Relaxed structures: Pa-3 RuS2(100) on Pm-3m SrTiO3(110)

2 cells of RuS2(100) on 3 of SrTiO3(110), with [010] along [1-10]; the film is strained by +4.2% and −1.8% in the plane and −0.2% along its normal. The learned potential PET-MAD placed the film on the substrate, for up to three pairs of terminations. DFT then relaxed up to 6 Å on each side of the interface, with the rest of the substrate held and the rest of the film rigid, and the same atoms of each slab alone.

The interface (63 O, 32 Ru, 64 S, 21 Sr and 21 Ti atoms), relaxed in r2SCAN+rVV10:
201
Lattice="0 5.5182 0 -11.7059 0 0 0 0 56" pbc="T T F"
O -9.752 4.438 7.498
O -5.85 4.438 7.498
O -1.948 4.438 7.498
O -11.704 2.602 8.403
O -7.802 2.602 8.403
O -3.9 2.602 8.403
Ti -9.754 3.034 8.526
Ti -5.852 3.034 8.526
Ti -1.95 3.034 8.526
Sr -11.704 0.075 8.58
Sr -7.802 0.075 8.58
Sr -3.901 0.075 8.58
O -9.754 1.203 9.816
O -5.852 1.203 9.816
O -1.95 1.203 9.816
O -9.755 3.964 10.076
O -5.854 3.964 10.076
O -1.952 3.964 10.076
Ti -9.753 0.065 11.304
Ti -5.851 0.065 11.304
Ti -1.949 0.065 11.304
Sr -11.705 2.793 11.35
Sr -7.803 2.793 11.35
Sr -3.901 2.793 11.35
O -7.804 5.502 11.311
O -3.902 5.502 11.311
O 0 5.502 11.311
O -9.755 1.38 12.696
O -5.853 1.38 12.696
O -1.951 1.38 12.696
O -9.755 4.139 12.696
O -5.853 4.139 12.696
O -1.951 4.139 12.696
Sr -7.804 0 14.076
Sr -3.902 0 14.076
Sr 0 0 14.076
Ti -9.755 2.759 14.076
O -7.804 2.759 14.076
Ti -5.853 2.759 14.076
O -3.902 2.759 14.076
Ti -1.951 2.759 14.076
O 0 2.759 14.076
O -9.755 1.38 15.456
O -5.853 1.38 15.456
O -1.951 1.38 15.456
O -9.755 4.139 15.456
O -5.853 4.139 15.456
O -1.951 4.139 15.456
Ti -9.755 0 16.835
O -7.804 0 16.835
Ti -5.853 0 16.835
O -3.902 0 16.835
Ti -1.951 0 16.835
O 0 0 16.835
Sr -7.804 2.759 16.835
Sr -3.902 2.759 16.835
Sr 0 2.759 16.835
O -9.755 1.38 18.215
O -5.853 1.38 18.215
O -1.951 1.38 18.215
O -9.755 4.139 18.215
O -5.853 4.139 18.215
O -1.951 4.139 18.215
Sr -7.804 0 19.594
Sr -3.902 0 19.594
Sr 0 0 19.594
Ti -9.755 2.759 19.594
O -7.804 2.759 19.594
Ti -5.853 2.759 19.594
O -3.902 2.759 19.594
Ti -1.951 2.759 19.594
O 0 2.759 19.594
O -9.758 1.26 20.866
O -1.952 4.16 20.933
O -5.888 1.398 21.011
O -1.912 1.415 21.03
O -5.842 4.137 20.954
O -9.754 4.032 21.08
O -3.898 0.081 22.254
Sr -3.923 2.748 22.288
Sr -7.726 2.77 22.295
Sr -0.059 2.764 22.282
Ti -9.755 5.514 22.342
Ti -5.84 0.037 22.386
Ti -1.967 0.028 22.379
O -7.781 5.459 22.371
O -0.015 5.454 22.387
O -9.746 1.593 23.452
O -2.197 3.988 23.62
O -5.621 4.033 23.679
O -5.83 1.217 23.87
O -1.966 1.171 23.912
O -9.736 4.503 23.985
O -7.783 2.784 24.811
O -0.007 2.815 24.785
Ti -9.734 2.758 24.876
Sr -3.908 0.006 25.038
Sr -11.642 0.091 25.138
Sr -7.825 0.132 25.115
Ti -1.909 2.918 25.092
Ti -5.875 2.942 25.163
O -3.922 2.558 25.462
O -9.768 1.768 26.307
O -1.648 4.179 26.289
O -6.23 4.193 26.364
S -6.521 1.229 27.709
S -0.797 1.22 27.742
S -9.526 5.019 27.686
S -3.675 5.244 27.873
Ru -10.279 1.678 28.343
Ru -7.247 4.572 28.328
Ru -4.383 1.838 28.422
Ru -1.538 4.611 28.375
S -7.918 2.408 28.868
S -10.864 3.857 28.882
S -2.121 2.461 28.964
S -5.026 3.988 28.976
S -7.917 5.165 30.44
S -10.843 1.172 30.472
S -4.982 1.212 30.494
S -2.025 5.186 30.508
Ru -7.234 1.8 31.087
Ru -1.39 1.817 31.127
Ru -10.164 4.543 31.098
Ru -4.322 4.577 31.131
S -9.494 2.406 31.726
S -6.577 3.951 31.729
S -0.703 3.953 31.747
S -3.641 2.437 31.758
S -6.567 1.194 33.287
S -0.714 1.194 33.287
S -9.499 5.174 33.285
S -3.646 5.174 33.285
Ru -10.162 1.806 33.909
Ru -4.31 1.806 33.909
Ru -7.234 4.569 33.907
Ru -1.381 4.569 33.907
S -7.9 2.42 34.531
S -2.047 2.42 34.531
S -10.823 3.956 34.53
S -4.971 3.956 34.53
S -10.822 1.197 36.088
S -4.969 1.197 36.088
S -7.902 5.179 36.088
S -2.049 5.179 36.088
Ru -7.23 1.806 36.713
Ru -1.377 1.806 36.713
Ru -10.162 4.564 36.709
Ru -4.309 4.564 36.709
S -9.497 2.414 37.334
S -3.644 2.414 37.334
S -6.568 3.954 37.333
S -0.715 3.954 37.333
S -6.567 1.194 38.892
S -0.714 1.194 38.892
S -9.499 5.174 38.89
S -3.646 5.174 38.89
Ru -10.162 1.806 39.514
Ru -4.31 1.806 39.514
Ru -7.234 4.569 39.513
Ru -1.381 4.569 39.513
S -7.9 2.42 40.137
S -2.047 2.42 40.137
S -10.823 3.956 40.135
S -4.971 3.956 40.135
S -10.822 1.197 41.693
S -4.969 1.197 41.693
S -7.902 5.179 41.694
S -2.049 5.179 41.694
Ru -7.23 1.806 42.318
Ru -1.377 1.806 42.318
Ru -10.162 4.564 42.314
Ru -4.309 4.564 42.314
S -9.497 2.414 42.939
S -3.644 2.414 42.939
S -6.568 3.954 42.938
S -0.715 3.954 42.938
S -6.561 1.185 44.489
S -0.708 1.185 44.489
S -9.49 5.18 44.489
S -3.637 5.18 44.489
Ru -10.16 1.813 45.119
Ru -4.307 1.813 45.119
Ru -7.234 4.551 45.117
Ru -1.381 4.551 45.117
S -7.922 2.409 45.742
S -2.07 2.409 45.742
S -10.853 3.955 45.742
S -5 3.955 45.742
S -10.896 1.191 47.325
S -5.043 1.191 47.325
S -7.969 5.171 47.323
S -2.116 5.171 47.323
Ru -7.346 1.837 47.803
Ru -1.493 1.837 47.803
Ru -10.271 4.521 47.802
Ru -4.418 4.521 47.802
S -9.522 2.411 48.489
S -3.669 2.411 48.489
S -6.598 3.954 48.488
S -0.745 3.954 48.488

The strained slab of Pa-3 RuS2(100) alone (32 Ru and 64 S atoms), relaxed in r2SCAN+rVV10:
96
Lattice="0 5.5182 0 -11.7059 0 0 0 0 34.56" pbc="T T F"
S -6.56 1.181 6.893
S -0.707 1.181 6.892
S -9.486 5.154 6.892
S -3.634 5.153 6.893
Ru -10.268 1.744 7.586
Ru -4.414 1.743 7.586
Ru -7.341 4.592 7.586
Ru -1.488 4.592 7.586
S -7.945 2.405 8.076
S -2.091 2.405 8.076
S -10.871 3.93 8.075
S -5.019 3.929 8.075
S -10.828 1.169 9.646
S -4.975 1.169 9.646
S -7.901 5.167 9.647
S -2.048 5.166 9.647
Ru -7.227 1.788 10.277
Ru -1.374 1.787 10.277
Ru -10.155 4.547 10.276
Ru -4.302 4.548 10.276
S -9.481 2.405 10.911
S -3.628 2.405 10.911
S -6.554 3.93 10.911
S -0.701 3.93 10.911
S -6.555 1.177 12.455
S -0.702 1.177 12.455
S -9.487 5.157 12.453
S -3.634 5.157 12.453
Ru -10.15 1.788 13.077
Ru -4.298 1.788 13.077
Ru -7.221 4.551 13.075
Ru -1.369 4.551 13.075
S -7.888 2.403 13.699
S -2.035 2.403 13.699
S -10.811 3.938 13.698
S -4.958 3.938 13.698
S -10.81 1.179 15.256
S -4.957 1.179 15.256
S -7.889 5.161 15.256
S -2.037 5.161 15.256
Ru -7.218 1.788 15.881
Ru -1.365 1.788 15.881
Ru -10.15 4.546 15.877
Ru -4.297 4.546 15.877
S -9.485 2.397 16.502
S -3.632 2.397 16.502
S -6.556 3.936 16.5
S -0.703 3.936 16.5
S -6.555 1.177 18.06
S -0.702 1.177 18.06
S -9.487 5.157 18.058
S -3.634 5.157 18.058
Ru -10.15 1.788 18.682
Ru -4.298 1.788 18.682
Ru -7.221 4.551 18.68
Ru -1.369 4.551 18.68
S -7.888 2.403 19.305
S -2.035 2.403 19.305
S -10.811 3.938 19.303
S -4.958 3.938 19.303
S -10.81 1.179 20.861
S -4.957 1.179 20.861
S -7.889 5.161 20.861
S -2.037 5.161 20.861
Ru -7.218 1.788 21.486
Ru -1.365 1.788 21.486
Ru -10.15 4.546 21.482
Ru -4.297 4.546 21.482
S -9.485 2.397 22.107
S -3.632 2.397 22.107
S -6.556 3.936 22.105
S -0.703 3.936 22.105
S -6.549 1.167 23.657
S -0.696 1.167 23.657
S -9.478 5.162 23.657
S -3.625 5.162 23.657
Ru -10.148 1.796 24.287
Ru -4.295 1.796 24.287
Ru -7.221 4.534 24.285
Ru -1.369 4.534 24.285
S -7.91 2.392 24.91
S -2.058 2.392 24.91
S -10.841 3.937 24.91
S -4.988 3.937 24.91
S -10.883 1.174 26.493
S -5.031 1.174 26.493
S -7.957 5.154 26.491
S -2.104 5.154 26.491
Ru -7.334 1.82 26.971
Ru -1.481 1.82 26.971
Ru -10.259 4.504 26.97
Ru -4.406 4.504 26.97
S -9.51 2.394 27.657
S -3.657 2.394 27.657
S -6.586 3.936 27.656
S -0.733 3.936 27.656
